Relaxed structures: amorphous SiO2/HfO2 with an oxide layer of 50% Be and 50% Ta

Each slab has the added oxide between SiO2 below and HfO2 above. Learned potentials melted, quenched and relaxed it. DFT then relaxed only its middle, for up to 12 steps.

A slab (Be4Hf24O110Si24Ta4), relaxed in r2SCAN:
166
Lattice="10.5 0 0 0 10.5 0 0 0 29" pbc="T T F"
O 6.88 1.986 5.404
O 9.453 3.037 5.394
O 0.9 5.006 5.497
O 8.8 5.603 5.618
O 7.811 8.13 5.639
O 8.746 0.333 5.777
O 3.539 5.602 5.795
O 6.226 5.941 5.897
Si 8.409 1.913 5.98
Si 9.922 4.499 6.014
O 1.839 7.519 6.008
O 4.389 0.881 6.056
O 4.967 3.49 6.103
Si 7.684 6.596 6.24
Si 5.539 1.998 6.327
Si 2.026 5.938 6.261
O 10.185 8.838 6.326
O 2.057 10.131 6.308
Si 4.941 5.082 6.414
Si 8.664 9.329 6.387
Si 1.22 8.806 6.751
Si 3.386 0.126 7.098
O 8.416 2.32 7.551
O 10.035 4.465 7.643
O 3.985 9.291 7.784
O 5.978 1.661 7.873
O 1.813 5.718 7.862
O 7.998 6.759 7.855
O 8.048 9.364 7.907
O 4.933 5.23 8.017
O 3.024 1.074 8.341
O 1.68 3.224 8.44
O 1.264 8.725 8.372
Si 0.859 4.606 8.557
O 5.887 7.891 8.566
Si 7.259 2.281 8.666
Si 7.469 8.053 8.707
Si 4.512 8.521 9.085
O 6.762 3.721 9.208
Si 2.778 2.372 9.266
Si 5.268 4.346 9.324
O 4.146 3.19 9.5
O 3.657 7.27 9.638
O 7.754 1.402 9.907
Si 0.881 8.853 9.895
O 0.572 5.045 10.098
O 9.809 9.105 10.062
O 7.666 7.937 10.315
O 4.736 9.502 10.373
O 1.533 10.172 10.515
O 5.253 5.33 10.597
O 2.137 2.088 10.743
O 1.222 7.544 10.735
Si 4.125 6.422 10.962
O 10.058 1.491 11.15
Si 1.263 6.006 11.221
Si 8.767 8.69 11.205
Si 1.101 1 11.335
Si 8.471 1.224 11.328
O 2.813 5.605 11.443
O 8.251 10.125 11.783
O 4.731 7.459 12.042
Si 4.722 9.103 11.969
O 7.579 1.781 12.54
O 9.271 7.884 12.472
O 3.298 9.531 12.599
O 0.526 6 12.656
O 5.86 9.792 12.808
O 1.266 0.6 12.904
Be 7.157 0.014 13.012
Si 10.435 7.304 13.463
Si 2.029 9.802 13.501
O 1.105 8.471 13.625
O 9.525 2.51 14.041
Be 8.035 1.848 14.101
O 7.713 0.243 14.46
O 9.886 6.944 14.883
O 2.508 10.105 15.055
O 1.652 2.358 15.246
O 7.08 2.443 15.422
Ta 10.394 3.066 15.5
O 5.841 5.528 15.454
O 8.999 4.557 15.727
O 3.649 7.4 15.699
O 0.967 4.907 15.774
Be 10.028 5.814 15.878
Hf 6.494 0.383 16.005
O 6.12 8.791 16.003
O 4.696 1.08 16.082
Hf 7.122 4.187 16.33
Ta 5.437 7.115 16.396
Ta 2.345 8.642 16.411
Hf 2.828 1.528 16.53
O 9.716 1.462 16.46
O 0.554 9.06 16.609
Be 10.419 10.457 16.976
O 3.09 3.377 17.435
O 10.123 6.261 17.534
O 7.052 6.36 17.464
O 1.217 0.802 17.607
Hf 1.645 4.973 17.631
O 3.263 9.794 17.569
O 2.14 7.136 17.817
O 8.355 3.354 17.932
O 0.437 3.499 17.853
O 5.832 3.575 17.987
O 6.624 0.093 18.108
O 4.814 7.201 18.308
O 9.561 10.366 18.386
Hf 9.865 1.993 18.468
O 3.337 1.333 19.135
Hf 4.2 3.371 19.166
Hf 4.767 10.406 19.236
O 3.215 5.111 19.319
Ta 9.767 6.691 19.271
Hf 6.63 6.87 19.282
Hf 1.654 10.353 19.336
O 8.419 8.116 19.366
Hf 7.265 3.451 19.504
Hf 8.003 10.169 19.568
O 8.379 5.467 19.663
Hf 2.792 7.09 19.681
O 0.843 5.692 19.82
O 8.323 1.682 19.855
O 5.706 1.85 19.949
O 0.78 8.482 19.871
O 3.3 9.067 19.865
O 0.694 1.493 19.986
O 5.883 5.065 19.991
O 6.11 8.904 19.968
O 9.714 3.449 21.544
O 9.713 6.952 21.544
O 9.715 10.454 21.548
O 4.465 3.454 21.552
O 4.465 6.954 21.551
O 4.466 10.456 21.552
O 1.745 3.455 21.739
O 6.994 3.456 21.746
O 1.744 6.953 21.744
O 1.746 10.453 21.743
O 6.996 10.458 21.746
O 6.994 6.957 21.751
Hf 0.631 1.703 22.025
Hf 5.88 1.707 22.035
Hf 0.632 5.202 22.026
Hf 5.882 5.206 22.036
Hf 0.632 8.703 22.028
Hf 5.883 8.707 22.034
Hf 3.216 3.453 23.135
Hf 8.47 3.453 23.133
Hf 3.219 6.952 23.136
Hf 8.472 6.954 23.136
Hf 3.218 10.453 23.135
Hf 8.47 10.456 23.135
O 4.516 1.704 23.512
O 9.768 1.704 23.504
O 4.517 5.205 23.511
O 9.768 5.202 23.501
O 4.516 8.703 23.508
O 9.768 8.699 23.504
O 2.073 1.706 23.551
O 7.325 1.707 23.56
O 2.073 5.203 23.556
O 7.327 5.205 23.562
O 2.074 8.704 23.558
O 7.326 8.71 23.561

A slab (Be4Hf24O110Si24Ta4), relaxed in r2SCAN:
166
Lattice="10.5 0 0 0 10.5 0 0 0 29" pbc="T T F"
O 8.882 0.385 5.142
O 0.942 1.291 5.235
O 3.593 0.827 5.369
O 0.524 9.231 5.364
O 6.196 0.616 5.454
O 0.556 6.672 5.596
Si 10.387 0.167 5.722
O 7.774 2.646 5.935
O 2.601 3.229 5.877
Si 7.65 1.052 5.987
Si 2.325 1.642 5.978
O 9.667 4.363 6.093
O 2.803 8.039 6.101
Si 1.197 8.036 6.217
O 5.389 7.23 6.284
Si 4.857 0.524 6.352
O 7.023 5.058 6.358
Si 8.195 3.984 6.714
O 4.294 5.002 6.689
Si 0.125 5.529 6.662
Si 5.708 5.776 6.945
Si 4.173 8.086 6.961
Si 2.924 4.26 7.092
O 4.696 9.592 7.054
O 10.269 0.291 7.332
O 1.544 5.079 7.322
O 7.701 0.554 7.539
O 2.305 1.253 7.581
O 4.858 1.587 7.61
O 9.619 6.216 7.756
O 0.794 8.129 7.814
O 8.791 8.791 8.236
Si 8.999 10.402 8.242
O 8.339 3.732 8.31
Si 3.509 1.893 8.488
O 3.242 3.494 8.497
O 5.988 5.991 8.533
O 3.883 7.493 8.455
Si 9.894 7.629 8.493
Si 5.082 6.976 9.465
O 8.934 0.586 9.693
Si 8.81 4.126 9.77
O 10.364 4.551 9.788
O 3.409 1.208 9.972
O 10.444 7.201 9.981
O 5.992 8.16 10.143
O 7.954 5.345 10.428
Si 0.437 5.776 10.695
O 4.42 6.165 10.65
O 8.669 2.875 10.783
Si 7.928 1.141 10.896
O 6.404 1.641 10.907
O 1.981 5.309 10.885
O 4.295 3.593 11.196
Si 3.551 4.988 11.332
Be 5.095 2.273 11.431
Si 2.878 0.939 11.503
Si 6.735 8.559 11.533
O 7.702 9.863 11.468
O 2.39 9.907 11.79
O 1.588 1.809 11.922
Si 8.355 5.915 11.891
O 9.974 5.863 12.041
O 7.744 7.384 12.047
Be 9.438 2.619 12.139
O 8.869 1.198 12.282
O 4.134 1.349 12.473
O 1.853 7.507 12.471
Be 8.903 10.159 12.619
Si 1.394 9.048 12.739
O 5.704 8.748 12.768
O 10.326 9.439 12.767
O 3.556 5.428 12.914
O 10.423 3.331 13.023
O 7.643 4.952 13.017
Si 1.101 2.332 13.405
Si 2.673 6.591 13.549
O 2.487 2.759 14.185
O 8.366 10.167 14.204
O 5.896 1.569 14.335
O 0.513 1.177 14.392
O 3.679 7.552 14.442
O 1.639 9.185 14.374
O 1.568 5.924 14.53
Hf 5.668 8.205 14.637
Ta 4.031 1.714 14.677
Ta 7.641 4.534 14.846
O 8.136 2.726 14.932
Hf 10.291 10.024 15.097
O 3.709 10.476 15.098
O 9.383 5.202 15.168
O 6.776 6.663 15.193
Ta 7.423 0.93 15.291
O 9.962 7.96 15.31
O 5.852 4.128 15.424
Ta 0.205 6.392 15.746
O 6.308 9.816 15.848
Hf 2.799 8.796 16.032
O 8.961 0.569 16.544
O 4.178 2.427 16.467
O 4.789 8.066 16.547
O 1.064 9.788 16.781
O 1.774 7.122 16.865
O 6.689 1.571 17.133
O 7.616 4.775 17.058
Hf 5.655 3.526 17.271
Hf 6.713 6.667 17.28
O 8.11 8.101 17.27
O 10.254 5.787 17.605
O 3.431 9.919 17.747
Hf 5.41 9.628 17.758
O 5.115 5.445 17.936
Hf 8.369 1.319 18.427
O 9.835 2.78 18.415
Be 4.543 6.759 18.738
O 5.727 7.896 18.744
Hf 1.436 9.942 18.718
Hf 8.834 4.636 18.809
Hf 1.426 6.386 18.817
O 2.61 4.575 18.861
Hf 8.918 8.629 18.912
O 9.915 10.435 18.905
O 3.149 7.604 18.966
O 7.207 10.086 19.03
O 7.181 3.1 19.052
O 2.101 1.311 19.178
Hf 1.22 3.18 19.181
O 7.703 6.344 19.21
O 0.382 8.107 19.222
O 0.201 4.819 19.779
O 4.747 10 20.139
O 4.683 2.883 20.181
O 4.736 6.346 20.35
O 8.189 1.252 20.714
Hf 3.684 1.172 20.793
O 8.175 4.569 20.803
O 8.153 8.301 20.771
O 2.319 9.817 20.808
O 2.287 2.997 20.918
Hf 3.74 4.641 20.855
O 2.276 6.377 20.884
Hf 3.775 8.183 20.861
Hf 6.674 2.927 21.121
Hf 6.674 6.431 21.121
Hf 6.674 9.928 21.124
O 5.784 1.178 21.746
O 5.786 4.678 21.739
O 5.783 8.178 21.748
O 10.259 2.918 21.777
O 10.258 6.424 21.78
O 10.258 9.922 21.789
Hf 9.196 1.176 22.494
Hf 9.198 4.676 22.481
Hf 9.196 8.176 22.489
O 2.837 1.174 22.667
Hf 1.51 2.923 22.714
O 2.838 4.678 22.666
Hf 1.511 6.425 22.716
O 2.84 8.176 22.677
Hf 1.511 9.922 22.719
O 7.982 2.926 22.84
O 7.98 6.42 22.836
O 7.979 9.922 22.847
O 0.471 1.176 23.563
O 0.471 4.671 23.554
O 0.47 8.171 23.561

A slab (Be4Hf24O110Si24Ta4), relaxed in r2SCAN:
166
Lattice="10.5 0 0 0 10.5 0 0 0 29" pbc="T T F"
O 8.595 2.858 5.399
O 0.786 3.398 5.575
O 10.207 0.818 5.663
O 5.875 2.416 5.72
O 2.65 5.409 5.738
O 3.262 2.797 5.874
O 3.583 8.041 5.947
O 1.741 9.798 5.939
Si 10.053 2.413 6.001
O 4.184 0.282 6.159
Si 7.246 3.088 6.3
Si 2.167 3.931 6.279
Si 4.482 1.883 6.404
O 9.866 8.601 6.357
O 5.073 6.066 6.511
O 7.477 7.368 6.549
Si 3.209 9.513 6.535
Si 0.245 10.005 6.473
O 7.181 4.684 6.583
Si 3.532 6.531 6.551
Si 6.567 6.095 7.086
Si 8.673 8.107 7.381
O 10.048 2.59 7.611
O 7.49 2.323 7.709
O 2.063 4.099 7.913
O 4.572 2.184 7.994
O 2.935 6.519 8.072
O 3.147 9.309 8.137
O 0.291 10.341 8.064
O 8.343 9.506 8.176
Si 8.811 2.454 8.631
O 6.499 6.269 8.707
O 8.938 7.068 8.651
Si 2.335 5.307 8.984
Si 9.527 10.202 9.073
O 8.999 1.138 9.561
Si 4.458 1.786 9.56
O 8.773 3.734 9.591
O 4.404 0.195 9.681
O 0.976 5.721 9.736
Si 7.664 6.83 9.671
Si 3.591 9.331 9.683
O 3.445 5.061 10.155
O 3.069 2.292 10.263
O 10.015 9.344 10.322
O 7.263 8.22 10.381
O 4.66 8.371 10.463
O 2.207 9.151 10.508
O 5.692 2.114 10.602
O 7.804 5.782 10.854
Si 8.553 4.365 11.069
Si 0.789 8.891 11.191
Si 0.637 5.826 11.327
Si 6.039 8.693 11.305
O 9.954 4.848 11.708
O 0.467 7.395 11.665
O 6.287 10.228 11.703
Si 3.349 5.058 11.779
Si 3.051 2.206 11.912
Si 5.685 1.206 12.012
O 7.851 3.411 12.075
O 1.833 5.287 12.238
O 4.084 1.031 12.354
O 3.758 3.622 12.379
O 1.599 1.949 12.503
O 4.122 6.286 12.457
O 0.685 9.827 12.523
O 6.067 7.861 12.724
Be 0.706 0.87 12.921
O 6.387 1.79 13.329
Be 7.074 3.148 13.306
Be 9.863 9.755 13.337
Si 4.809 7.257 13.528
O 8.949 8.61 13.678
O 9.9 0.708 13.881
O 3.983 8.556 14.093
O 7.13 4.275 14.46
O 5.082 6.26 14.816
O 9.675 6.132 14.915
O 3.479 0.603 15.174
O 3.949 3.329 15.201
O 9.464 3.235 15.441
Ta 9.143 7.951 15.363
Si 4.02 9.573 15.368
Be 6.955 0 15.544
O 1.165 2.036 15.632
Ta 8.448 4.776 15.589
Hf 9.676 1.348 15.71
Ta 4.179 5.016 15.931
O 0.156 8.9 15.878
O 5.586 9.773 15.851
O 7.574 1.338 16.129
O 2.618 5.989 16.14
O 7.923 9.354 16.116
Ta 2.823 2.041 16.251
O 7.815 6.613 16.381
O 3.02 8.95 16.486
O 7.687 4.18 17.366
O 10.399 0.499 17.471
O 2.951 3.751 17.514
O 5.252 4.868 17.485
Hf 1.414 9.431 17.531
O 0.052 4.49 17.585
O 2.551 0.82 17.736
Hf 1.6 5.642 17.829
O 5.469 7.639 17.806
Hf 6.584 9.395 17.847
O 5.349 0.821 17.948
O 0.684 7.485 17.925
Hf 6.966 2.16 18.014
Hf 6.933 6.09 18.158
O 7.975 8.063 18.598
O 7.802 0.314 18.692
O 8.512 2.526 19.2
O 3.121 5.935 19.16
O 2.884 9.171 19.18
Hf 3.918 0.541 19.325
Hf 9.688 0.817 19.336
Hf 4.211 4.053 19.311
Hf 9.696 4.124 19.317
O 8.481 5.772 19.426
Hf 9.729 7.496 19.382
Hf 4.248 7.642 19.395
O 5.883 2.906 19.556
O 0.112 9.427 19.671
O 0.386 2.422 19.834
O 3.337 2.365 19.769
O 0.493 5.818 19.833
O 5.649 5.968 19.836
O 5.49 9.397 19.759
O 4.493 0.671 21.45
O 9.744 0.677 21.444
O 4.489 4.175 21.448
O 9.738 4.177 21.445
O 9.741 7.668 21.448
O 4.492 7.675 21.451
O 1.769 0.67 21.646
O 7.021 0.671 21.637
O 7.017 4.171 21.638
O 1.769 7.665 21.649
O 7.018 7.672 21.639
O 1.767 4.171 21.65
Hf 0.654 2.42 21.932
Hf 5.903 2.42 21.929
Hf 0.652 5.918 21.938
Hf 5.902 5.921 21.927
Hf 0.656 9.418 21.931
Hf 5.902 9.422 21.932
Hf 3.24 0.668 23.035
Hf 8.49 0.671 23.027
Hf 3.241 4.169 23.036
Hf 8.487 4.17 23.029
Hf 3.24 7.667 23.038
Hf 8.488 7.67 23.03
O 4.533 2.42 23.401
O 9.781 2.423 23.4
O 4.536 5.921 23.404
O 9.782 5.92 23.409
O 4.534 9.423 23.407
O 9.782 9.424 23.398
O 2.092 2.419 23.462
O 7.34 2.421 23.455
O 2.093 5.918 23.468
O 7.341 5.921 23.453
O 2.091 9.417 23.46
O 7.341 9.421 23.456

A slab (Be4Hf24O110Si24Ta4), relaxed in r2SCAN:
166
Lattice="10.5 0 0 0 10.5 0 0 0 29" pbc="T T F"
O 2.804 2.815 5.5
O 8.186 3.61 5.481
O 5.684 2.677 5.647
O 4.209 0.537 5.711
O 9.304 6.249 5.738
O 0.268 4.088 5.821
O 7.726 0.898 5.865
O 0.856 7.983 5.923
Si 4.201 2.12 6.073
O 6.186 9.282 6.144
Si 7.235 2.443 6.156
Si 9.264 4.665 6.154
O 3.549 8.567 6.231
O 8.827 8.846 6.164
Si 1.425 3.113 6.392
Si 9.853 7.605 6.474
Si 4.667 9.713 6.532
Si 7.643 9.903 6.557
O 0.707 1.694 6.785
Si 2.077 8.446 6.906
O 1.689 9.894 7.511
O 4.124 2.274 7.679
O 8.797 4.752 7.709
O 7.365 2.613 7.778
O 1.978 3.761 7.777
Si 0.971 0.713 8.068
O 2.145 7.383 8.139
O 10.065 7.369 8.1
O 4.688 10.034 8.12
O 7.71 10.076 8.167
Si 2.926 2.761 8.646
Si 7.881 3.848 8.696
O 10.11 0.345 8.831
O 5.612 7.513 8.829
O 6.702 5.006 8.929
O 1.993 1.491 9.076
Si 0.854 7.152 9.104
Si 5.272 9.017 9.215
Si 8.633 0.059 9.39
Si 6.09 6.198 9.813
O 3.641 3.309 9.924
O 7.797 1.221 10.067
O 8.7 3.745 10.069
O 0.98 5.872 10.107
O 0.671 8.332 10.222
O 8.748 9.316 10.389
O 5.241 9.532 10.64
O 4.873 5.658 10.66
O 7.071 6.942 10.867
O 6.209 3.141 11.043
Si 9.981 8.705 11.228
Si 7.216 1.953 11.397
O 0.342 3.759 11.488
Ta 4.442 3.963 11.546
Si 9.232 3.777 11.648
Si 1.226 5.124 11.594
O 2.743 4.734 11.828
O 9.18 7.556 12.108
Be 5.65 9.848 12.084
O 8.536 2.421 12.231
O 6.485 0.832 12.3
Si 7.513 7.587 12.262
O 0.038 9.727 12.314
O 4.152 2.26 12.534
O 6.975 9.06 12.605
O 8.87 4.958 12.655
O 0.911 5.906 13.008
O 4.576 9.981 13.217
O 5.016 4.602 13.335
Be 7.319 10.409 13.473
O 7.262 6.78 13.633
Ta 4.757 1.174 13.89
Si 10.175 9.685 13.896
Hf 9.57 6.256 14.09
O 8.756 10.463 14.141
O 0.782 0.127 14.544
Be 1.739 5.35 14.488
O 2.614 4.03 14.614
O 10.097 8.222 14.553
O 6.6 0.762 14.678
O 3.181 1.052 14.96
Ta 4.355 4.433 15.06
O 2.997 6.316 15.057
O 2.653 8.986 15.181
Si 6.872 6.788 15.282
O 5.086 2.66 15.38
O 0.411 5.529 15.426
Si 2.11 10.485 15.4
O 5.636 5.82 15.618
O 9.842 1.991 15.71
O 8.29 6.14 15.724
Ta 8.205 1.126 15.834
O 6.558 8.316 15.757
Si 2.817 7.604 15.955
O 7.463 2.659 16.707
O 1.606 0.225 16.971
O 1.547 7.449 17.022
O 3.962 7.806 17.097
O 9.357 0.024 17.163
O 6.914 0.278 17.209
O 1.652 3.852 17.271
O 4.44 0.313 17.361
Hf 0.411 2.281 17.441
O 9.673 3.896 17.446
O 4.541 3.996 17.412
Hf 5.565 2.078 17.475
Hf 0.3 5.577 17.479
Hf 5.747 8.975 17.494
O 9.576 7.373 17.662
Hf 0.207 9.04 17.717
O 6.181 7.045 18.012
Be 5.599 5.621 18.338
Hf 3.058 0.32 18.837
Hf 3.038 3.87 18.787
Hf 8.188 0.267 18.919
O 1.901 1.986 18.895
Hf 8.28 3.624 18.855
O 6.972 5.072 18.862
O 1.828 5.698 18.911
Hf 7.998 6.998 18.915
Hf 3 7.385 18.908
O 7.239 8.987 18.965
O 1.84 9.099 18.987
O 7.006 2.019 19.092
O 9.667 1.945 19.169
O 4.366 2.103 19.254
O 9.505 5.497 19.342
O 4.343 5.665 19.312
O 4.407 9.038 19.326
O 9.753 9.334 19.393
O 3.221 0.317 20.974
O 8.472 0.311 20.974
O 3.217 3.806 20.97
O 8.468 3.814 20.973
O 3.223 7.312 20.969
O 8.471 7.31 20.975
O 0.498 0.31 21.172
O 5.751 0.311 21.165
O 0.496 3.812 21.17
O 5.746 3.809 21.167
O 0.499 7.31 21.163
O 5.749 7.312 21.171
Hf 4.632 2.059 21.457
Hf 9.884 2.06 21.458
Hf 4.635 5.56 21.453
Hf 9.882 5.561 21.458
Hf 4.636 9.062 21.455
Hf 9.884 9.06 21.458
Hf 1.97 0.31 22.559
Hf 7.219 0.31 22.557
Hf 1.97 3.809 22.557
Hf 7.217 3.809 22.558
Hf 1.97 7.309 22.553
Hf 7.221 7.31 22.561
O 3.263 2.062 22.933
O 8.511 2.063 22.928
O 3.265 5.559 22.923
O 8.514 5.562 22.933
O 3.264 9.062 22.925
O 8.515 9.06 22.931
O 0.821 2.061 22.985
O 6.07 2.06 22.984
O 0.823 5.563 22.983
O 6.072 5.56 22.982
O 0.824 9.058 22.984
O 6.073 9.064 22.985

A slab (Be4Hf24O110Si24Ta4), relaxed in r2SCAN:
166
Lattice="10.5 0 0 0 10.5 0 0 0 29" pbc="T T F"
O 7.322 1.73 5.421
O 6.641 9.567 5.501
O 9.236 10.458 5.53
O 0.609 8.67 5.646
O 7.77 4.581 5.739
O 7.495 7.1 5.687
O 1.306 0.767 5.89
Si 7.697 0.242 5.973
O 10.034 6.24 5.952
O 2.22 6.694 6.146
O 4.83 7.526 6.089
Si 6.352 8.117 6.233
Si 0.179 10.134 6.184
Si 7.357 3.101 6.328
Si 8.454 5.959 6.329
O 3.028 2.708 6.36
O 4.219 4.967 6.449
Si 0.727 7.261 6.447
Si 3.73 6.478 6.713
O 5.844 3.1 6.945
Si 1.938 1.7 7.062
Si 4.263 3.494 7.116
O 8.655 2.882 7.256
O 7.672 0.173 7.607
O 6.643 8.289 7.816
O 0.143 10.117 7.815
O 0.671 2.4 7.862
O 8.443 6.073 7.962
O 0.541 7.594 8.047
O 2.887 0.908 8.148
O 3.634 6.554 8.311
Si 9.725 2.888 8.444
Si 7.491 9.409 8.616
O 3.903 3.24 8.708
Si 0.024 8.908 8.895
O 10.012 4.357 9.078
O 8.924 8.781 9.099
Si 8.973 5.577 9.432
Si 3.283 1.923 9.474
O 9.088 1.975 9.612
Si 3.553 6.403 9.865
O 2.153 5.644 10.141
O 6.851 9.774 10.057
O 0.931 9.139 10.167
O 7.597 5.267 10.273
O 4.892 5.668 10.37
O 10.003 6.398 10.401
O 4.217 1.043 10.468
O 2.176 2.607 10.482
O 3.401 7.892 10.479
Si 8.419 1.719 11.001
Si 6.32 5.848 11.12
Si 0.902 5.973 11.143
Si 2.079 8.549 11.152
O 6.552 7.432 11.313
O 7.116 2.466 11.421
Si 6.677 9.011 11.525
Si 4.074 0.159 11.835
O 9.291 0.731 11.815
O 2.675 9.869 11.804
Si 2 3.349 11.942
O 0.891 4.573 11.967
O 1.341 7.332 11.962
O 5.316 9.678 12.039
O 3.457 3.918 12.487
O 6.055 4.909 12.466
O 7.865 9.345 12.53
Be 7.003 3.165 12.829
O 1.372 2.246 12.942
Be 8.847 10.361 12.949
O 8.579 6.444 13.081
O 3.899 1.02 13.199
O 8.475 3.23 13.383
Si 4.782 4.274 13.388
O 5.663 2.923 13.757
O 1.422 9.759 13.937
O 6.285 8.049 14.21
O 9.15 0.449 14.329
Hf 2.146 1.082 14.364
Be 5.015 1.502 14.358
Ta 8.146 7.482 14.467
Ta 9.401 2.233 14.59
O 4.363 5.208 14.637
O 6.003 0.343 14.701
O 2.17 7.03 14.805
O 9.808 8.312 15.112
Si 5.917 9.325 15.214
Ta 1.161 8.546 15.303
O 0.688 2.556 15.397
O 3.608 1.948 15.47
O 8.238 6.079 15.846
O 4.427 9.113 15.827
O 8.398 2.586 16.039
Hf 3.291 6.038 16.131
O 7.22 8.916 16.234
Be 0.898 3.782 16.337
O 1.841 10.15 16.362
O 2.285 4.371 16.7
O 1.797 7.71 17.138
O 10.236 4.358 17.296
Hf 3.482 2.499 17.406
O 4.789 3.943 17.394
O 4.289 7.244 17.53
Hf 3.344 9.208 17.528
O 9.721 0.517 17.613
O 7.198 0.627 17.623
Ta 8.658 5.759 17.64
O 4.227 0.607 17.724
O 9.613 7.551 17.705
Hf 8.36 9.398 17.808
Hf 8.383 2.2 18.023
O 7.637 4.151 18.093
O 7.162 6.603 18.373
O 1.703 2.344 18.537
Hf 0.691 7.635 19.003
O 1.772 9.438 19.04
Hf 5.766 0.511 19.07
Hf 0.572 0.566 19.072
Hf 5.8 3.975 19.088
Hf 0.754 4.236 19.123
Hf 5.56 7.485 19.084
O 6.902 9.184 19.143
O 1.742 5.892 19.209
O 6.914 2.221 19.446
O 4.414 9.223 19.447
O 9.801 2.327 19.54
O 4.418 2.397 19.484
O 9.686 5.66 19.485
O 4.801 5.699 19.639
O 9.761 9.342 19.555
O 0.401 0.533 21.196
O 5.65 0.533 21.186
O 0.399 4.031 21.192
O 5.647 4.036 21.186
O 0.401 7.537 21.191
O 5.649 7.533 21.184
O 3.122 0.537 21.378
O 8.375 0.534 21.386
O 3.118 4.034 21.377
O 8.373 4.035 21.385
O 3.123 7.535 21.385
O 8.371 7.537 21.38
Hf 4.238 2.286 21.665
Hf 9.49 2.285 21.677
Hf 4.236 5.784 21.667
Hf 9.486 5.787 21.671
Hf 4.239 9.286 21.665
Hf 9.49 9.284 21.676
Hf 1.657 0.534 22.777
Hf 6.902 0.533 22.772
Hf 1.652 4.033 22.775
Hf 6.899 4.034 22.772
Hf 1.652 7.534 22.776
Hf 6.899 7.534 22.77
O 5.606 2.287 23.139
O 0.354 5.788 23.144
O 5.602 5.785 23.142
O 5.606 9.285 23.14
O 0.358 2.286 23.153
O 2.802 2.284 23.194
O 8.047 2.284 23.198
O 2.796 5.78 23.196
O 8.044 5.787 23.195
O 0.36 9.283 23.151
O 2.803 9.287 23.195
O 8.048 9.282 23.198
